Relaxed structures from a DFT study of Ta(NH2)I4 adsorbed on N-terminated ε-TaN(10-11)

They can include metastable forms and reference structures, such as a clean host or a free molecule. Learned potentials proposed many of the starting structures, and made any amorphous part.

A slab (H2I4N49Ta49), relaxed in rev-vdW-DF2 with the first 56 atoms held:
104
Lattice="10.7408 0 0 0 10.4199 0 0 0 27.5" pbc="T T F"
N 3.712 1.023 6
N 9.083 3.628 6
N 3.712 6.233 6
N 9.083 8.838 6
Ta 5.541 0 6.553
Ta 0.17 2.605 6.553
Ta 5.541 5.21 6.553
Ta 0.17 7.815 6.553
Ta 2.224 0 6.961
N 7.594 0.559 6.961
Ta 7.594 2.605 6.961
N 2.224 3.164 6.961
Ta 2.224 5.21 6.961
N 7.594 5.769 6.961
Ta 7.594 7.815 6.961
N 2.224 8.374 6.961
Ta 9.648 0 7.369
Ta 4.277 2.605 7.369
Ta 9.648 5.21 7.369
Ta 4.277 7.815 7.369
N 0.735 1.023 7.922
N 6.106 3.628 7.922
N 0.735 6.233 7.922
N 6.106 8.838 7.922
N 5.292 1.023 8.447
N 10.662 3.628 8.447
N 5.292 6.233 8.447
N 10.662 8.838 8.447
Ta 7.12 0 9
Ta 1.75 2.605 9
Ta 7.12 5.21 9
Ta 1.75 7.815 9
Ta 3.803 0 9.408
N 9.174 0.559 9.408
Ta 9.174 2.605 9.408
N 3.803 3.164 9.408
Ta 3.803 5.21 9.408
N 9.174 5.769 9.408
Ta 9.174 7.815 9.408
N 3.803 8.374 9.408
Ta 0.486 0 9.816
Ta 5.857 2.605 9.816
Ta 0.486 5.21 9.816
Ta 5.857 7.815 9.816
N 2.315 1.023 10.369
N 7.685 3.628 10.369
N 2.315 6.233 10.369
N 7.685 8.838 10.369
N 6.872 1.023 10.894
N 1.501 3.628 10.894
N 6.872 6.233 10.894
N 1.501 8.838 10.894
Ta 8.7 0 11.447
Ta 3.33 2.605 11.447
Ta 8.7 5.21 11.447
Ta 3.33 7.815 11.447
Ta 0.015 2.596 11.846
N 0.016 5.763 11.85
N 0.017 0.554 11.86
N 5.379 3.163 11.85
Ta 5.385 5.204 11.855
Ta 0.01 7.811 11.854
N 5.383 8.369 11.857
Ta 5.38 10.418 11.851
Ta 7.456 2.592 12.236
Ta 2.074 5.213 12.271
Ta 7.437 7.819 12.274
Ta 2.067 10.419 12.271
N 3.894 1.041 12.798
N 9.27 3.628 12.79
N 3.885 6.241 12.792
N 9.262 8.849 12.795
N 8.422 0.999 13.341
N 3.046 3.598 13.374
N 8.444 6.205 13.352
N 3.06 8.8 13.375
Ta 4.995 2.612 13.937
Ta 10.358 5.201 13.912
Ta 4.979 7.801 13.914
Ta 10.339 10.409 13.934
N 6.996 3.161 14.185
Ta 6.885 5.159 14.241
Ta 6.86 0.004 14.251
N 1.592 0.595 14.29
Ta 1.454 2.591 14.256
N 1.599 5.798 14.299
Ta 1.471 7.799 14.299
N 6.97 8.428 14.28
Ta 3.705 0.02 14.643
Ta 3.672 5.173 14.642
Ta 9.024 2.624 14.675
Ta 9.076 7.814 14.652
N 5.361 0.956 15.153
N 10.719 3.568 15.15
N 10.694 8.795 15.169
N 5.376 6.249 15.265
N 3.488 4.958 16.781
Ta 5.665 4.965 16.769
I 3.018 8.783 16.824
I 8.143 6.567 17.023
H 3.076 4.09 17.137
I 7.64 2.806 17.247
H 3.1 5.718 17.356
I 5.5 5.273 19.498

A slab (H2I4N49Ta49), relaxed in rev-vdW-DF2 with the first 56 atoms held:
104
Lattice="10.7408 0 0 0 10.4199 0 0 0 27.5" pbc="T T F"
N 3.712 1.023 6
N 9.083 3.628 6
N 3.712 6.233 6
N 9.083 8.838 6
Ta 5.541 0 6.553
Ta 0.17 2.605 6.553
Ta 5.541 5.21 6.553
Ta 0.17 7.815 6.553
Ta 2.224 0 6.961
N 7.594 0.559 6.961
Ta 7.594 2.605 6.961
N 2.224 3.164 6.961
Ta 2.224 5.21 6.961
N 7.594 5.769 6.961
Ta 7.594 7.815 6.961
N 2.224 8.374 6.961
Ta 9.648 0 7.369
Ta 4.277 2.605 7.369
Ta 9.648 5.21 7.369
Ta 4.277 7.815 7.369
N 0.735 1.023 7.922
N 6.106 3.628 7.922
N 0.735 6.233 7.922
N 6.106 8.838 7.922
N 5.292 1.023 8.447
N 10.662 3.628 8.447
N 5.292 6.233 8.447
N 10.662 8.838 8.447
Ta 7.12 0 9
Ta 1.75 2.605 9
Ta 7.12 5.21 9
Ta 1.75 7.815 9
Ta 3.803 0 9.408
N 9.174 0.559 9.408
Ta 9.174 2.605 9.408
N 3.803 3.164 9.408
Ta 3.803 5.21 9.408
N 9.174 5.769 9.408
Ta 9.174 7.815 9.408
N 3.803 8.374 9.408
Ta 0.486 0 9.816
Ta 5.857 2.605 9.816
Ta 0.486 5.21 9.816
Ta 5.857 7.815 9.816
N 2.315 1.023 10.369
N 7.685 3.628 10.369
N 2.315 6.233 10.369
N 7.685 8.838 10.369
N 6.872 1.023 10.894
N 1.501 3.628 10.894
N 6.872 6.233 10.894
N 1.501 8.838 10.894
Ta 8.7 0 11.447
Ta 3.33 2.605 11.447
Ta 8.7 5.21 11.447
Ta 3.33 7.815 11.447
Ta 0.02 2.589 11.847
N 0.018 5.756 11.845
N 5.399 8.397 11.812
Ta 5.379 0.007 11.854
N 0.015 0.551 11.863
N 5.381 3.161 11.851
Ta 5.395 5.202 11.864
Ta 0.025 7.803 11.857
Ta 7.459 7.814 12.247
Ta 2.068 0.005 12.272
Ta 7.432 2.589 12.272
Ta 2.08 5.206 12.272
N 3.885 1.037 12.807
N 9.265 3.609 12.787
N 3.896 6.241 12.795
N 9.284 8.843 12.785
N 8.445 6.179 13.348
N 8.367 0.962 13.364
N 3.062 3.618 13.391
N 3.049 8.814 13.353
Ta 4.967 7.839 13.826
Ta 10.342 0 13.944
Ta 4.992 2.595 13.93
Ta 10.359 5.202 13.9
N 7.019 8.364 14.209
N 1.596 0.61 14.28
Ta 1.479 2.607 14.258
N 7.001 3.179 14.326
Ta 6.901 5.181 14.296
N 1.611 5.799 14.297
Ta 1.5 7.795 14.301
Ta 6.878 10.352 14.445
Ta 9.089 2.612 14.59
Ta 9.108 7.797 14.626
Ta 3.704 10.41 14.649
Ta 3.685 5.28 14.668
N 5.321 1.012 15.16
N 10.726 3.583 15.153
N 5.42 6.281 15.221
N 10.717 8.78 15.159
Ta 5.14 7.718 16.622
N 6.51 9.471 16.555
I 8.06 6.343 16.897
I 2.769 9.283 17.049
H 7.356 9.249 17.095
H 6.067 10.229 17.093
I 3.389 5.43 17.465
I 5.503 8.053 19.412

A slab (H2I4N49Ta49), relaxed in rev-vdW-DF2 with the first 56 atoms held:
104
Lattice="10.7408 0 0 0 10.4199 0 0 0 27.5" pbc="T T F"
N 3.712 1.023 6
N 9.083 3.628 6
N 3.712 6.233 6
N 9.083 8.838 6
Ta 5.541 0 6.553
Ta 0.17 2.605 6.553
Ta 5.541 5.21 6.553
Ta 0.17 7.815 6.553
Ta 2.224 0 6.961
N 7.594 0.559 6.961
Ta 7.594 2.605 6.961
N 2.224 3.164 6.961
Ta 2.224 5.21 6.961
N 7.594 5.769 6.961
Ta 7.594 7.815 6.961
N 2.224 8.374 6.961
Ta 9.648 0 7.369
Ta 4.277 2.605 7.369
Ta 9.648 5.21 7.369
Ta 4.277 7.815 7.369
N 0.735 1.023 7.922
N 6.106 3.628 7.922
N 0.735 6.233 7.922
N 6.106 8.838 7.922
N 5.292 1.023 8.447
N 10.662 3.628 8.447
N 5.292 6.233 8.447
N 10.662 8.838 8.447
Ta 7.12 0 9
Ta 1.75 2.605 9
Ta 7.12 5.21 9
Ta 1.75 7.815 9
Ta 3.803 0 9.408
N 9.174 0.559 9.408
Ta 9.174 2.605 9.408
N 3.803 3.164 9.408
Ta 3.803 5.21 9.408
N 9.174 5.769 9.408
Ta 9.174 7.815 9.408
N 3.803 8.374 9.408
Ta 0.486 0 9.816
Ta 5.857 2.605 9.816
Ta 0.486 5.21 9.816
Ta 5.857 7.815 9.816
N 2.315 1.023 10.369
N 7.685 3.628 10.369
N 2.315 6.233 10.369
N 7.685 8.838 10.369
N 6.872 1.023 10.894
N 1.501 3.628 10.894
N 6.872 6.233 10.894
N 1.501 8.838 10.894
Ta 8.7 0 11.447
Ta 3.33 2.605 11.447
Ta 8.7 5.21 11.447
Ta 3.33 7.815 11.447
N 0.008 0.562 11.849
N 5.389 3.157 11.846
Ta 0.021 7.799 11.846
Ta 0.014 2.603 11.865
Ta 5.382 5.201 11.851
N 0.016 5.754 11.857
N 5.378 8.37 11.857
Ta 5.382 10.411 11.854
Ta 7.456 2.6 12.267
Ta 2.073 5.214 12.266
Ta 7.432 7.814 12.26
Ta 2.073 10.414 12.26
N 3.893 1.026 12.797
N 9.267 3.623 12.826
N 3.901 6.245 12.79
N 9.278 8.831 12.795
N 3.062 3.606 13.348
N 8.407 6.21 13.314
N 8.421 0.983 13.413
N 3.051 8.821 13.371
Ta 4.984 2.593 13.902
Ta 10.325 5.228 13.931
Ta 4.975 7.804 13.931
Ta 10.342 10.391 13.893
N 1.587 0.592 14.226
Ta 1.53 2.599 14.264
N 6.977 3.188 14.259
Ta 6.876 5.2 14.254
N 1.606 5.808 14.265
Ta 1.501 7.793 14.259
N 6.99 8.383 14.321
Ta 6.832 10.395 14.265
Ta 9.088 7.814 14.596
Ta 3.663 0.059 14.7
Ta 8.997 2.636 14.697
Ta 3.72 5.223 14.655
N 5.367 0.984 15.146
N 5.384 6.166 15.153
N 10.734 8.736 15.157
N 0.025 3.678 15.26
H 0.014 0.185 16.137
N 10.085 0.986 16.085
H 9.253 0.646 16.594
Ta 0.367 2.658 16.955
I 2.8 4.267 17.146
I 2.551 0.44 17.317
I 8.337 3.322 17.402
I 0.578 2.715 19.704

A slab (H2I4N49Ta49), relaxed in rev-vdW-DF2 with the first 56 atoms held:
104
Lattice="10.7408 0 0 0 10.4199 0 0 0 27.5" pbc="T T F"
N 3.712 1.023 6
N 9.083 3.628 6
N 3.712 6.233 6
N 9.083 8.838 6
Ta 5.541 0 6.553
Ta 0.17 2.605 6.553
Ta 5.541 5.21 6.553
Ta 0.17 7.815 6.553
Ta 2.224 0 6.961
N 7.594 0.559 6.961
Ta 7.594 2.605 6.961
N 2.224 3.164 6.961
Ta 2.224 5.21 6.961
N 7.594 5.769 6.961
Ta 7.594 7.815 6.961
N 2.224 8.374 6.961
Ta 9.648 0 7.369
Ta 4.277 2.605 7.369
Ta 9.648 5.21 7.369
Ta 4.277 7.815 7.369
N 0.735 1.023 7.922
N 6.106 3.628 7.922
N 0.735 6.233 7.922
N 6.106 8.838 7.922
N 5.292 1.023 8.447
N 10.662 3.628 8.447
N 5.292 6.233 8.447
N 10.662 8.838 8.447
Ta 7.12 0 9
Ta 1.75 2.605 9
Ta 7.12 5.21 9
Ta 1.75 7.815 9
Ta 3.803 0 9.408
N 9.174 0.559 9.408
Ta 9.174 2.605 9.408
N 3.803 3.164 9.408
Ta 3.803 5.21 9.408
N 9.174 5.769 9.408
Ta 9.174 7.815 9.408
N 3.803 8.374 9.408
Ta 0.486 0 9.816
Ta 5.857 2.605 9.816
Ta 0.486 5.21 9.816
Ta 5.857 7.815 9.816
N 2.315 1.023 10.369
N 7.685 3.628 10.369
N 2.315 6.233 10.369
N 7.685 8.838 10.369
N 6.872 1.023 10.894
N 1.501 3.628 10.894
N 6.872 6.233 10.894
N 1.501 8.838 10.894
Ta 8.7 0 11.447
Ta 3.33 2.605 11.447
Ta 8.7 5.21 11.447
Ta 3.33 7.815 11.447
N 5.386 3.181 11.829
N 0.016 5.763 11.849
Ta 0.013 7.81 11.845
N 0.011 0.553 11.855
Ta 0.019 2.594 11.856
Ta 5.38 5.214 11.856
N 5.389 8.363 11.868
Ta 5.394 10.408 11.858
Ta 2.072 0.002 12.265
Ta 7.443 2.607 12.251
Ta 2.068 5.214 12.277
Ta 7.446 7.802 12.261
N 3.909 1.027 12.815
N 9.274 3.624 12.79
N 3.884 6.233 12.819
N 9.264 8.845 12.778
N 3.046 8.822 13.344
N 8.42 0.991 13.352
N 3.043 3.589 13.369
N 8.437 6.195 13.373
Ta 4.97 2.619 13.884
Ta 10.36 5.178 13.902
Ta 4.969 7.802 13.944
Ta 10.325 10.414 13.925
N 6.978 3.213 14.205
Ta 1.487 7.814 14.249
Ta 6.905 10.363 14.249
N 1.596 0.578 14.295
Ta 1.488 2.575 14.311
Ta 6.868 5.202 14.298
N 1.602 5.817 14.284
N 6.971 8.382 14.268
Ta 9.05 2.61 14.667
Ta 3.717 5.182 14.67
Ta 9.07 7.849 14.651
Ta 3.655 10.415 14.651
N 10.694 3.575 15.148
N 5.455 0.971 15.234
N 5.339 6.173 15.168
N 0.007 8.78 15.154
Ta 4.67 2.049 16.691
N 3.32 0.379 16.767
I 8.346 6.312 16.863
H 2.346 0.565 17.033
I 2.652 4.051 17.058
I 7.665 2.275 17.21
H 3.673 10.093 17.426
I 4.719 2.015 19.465
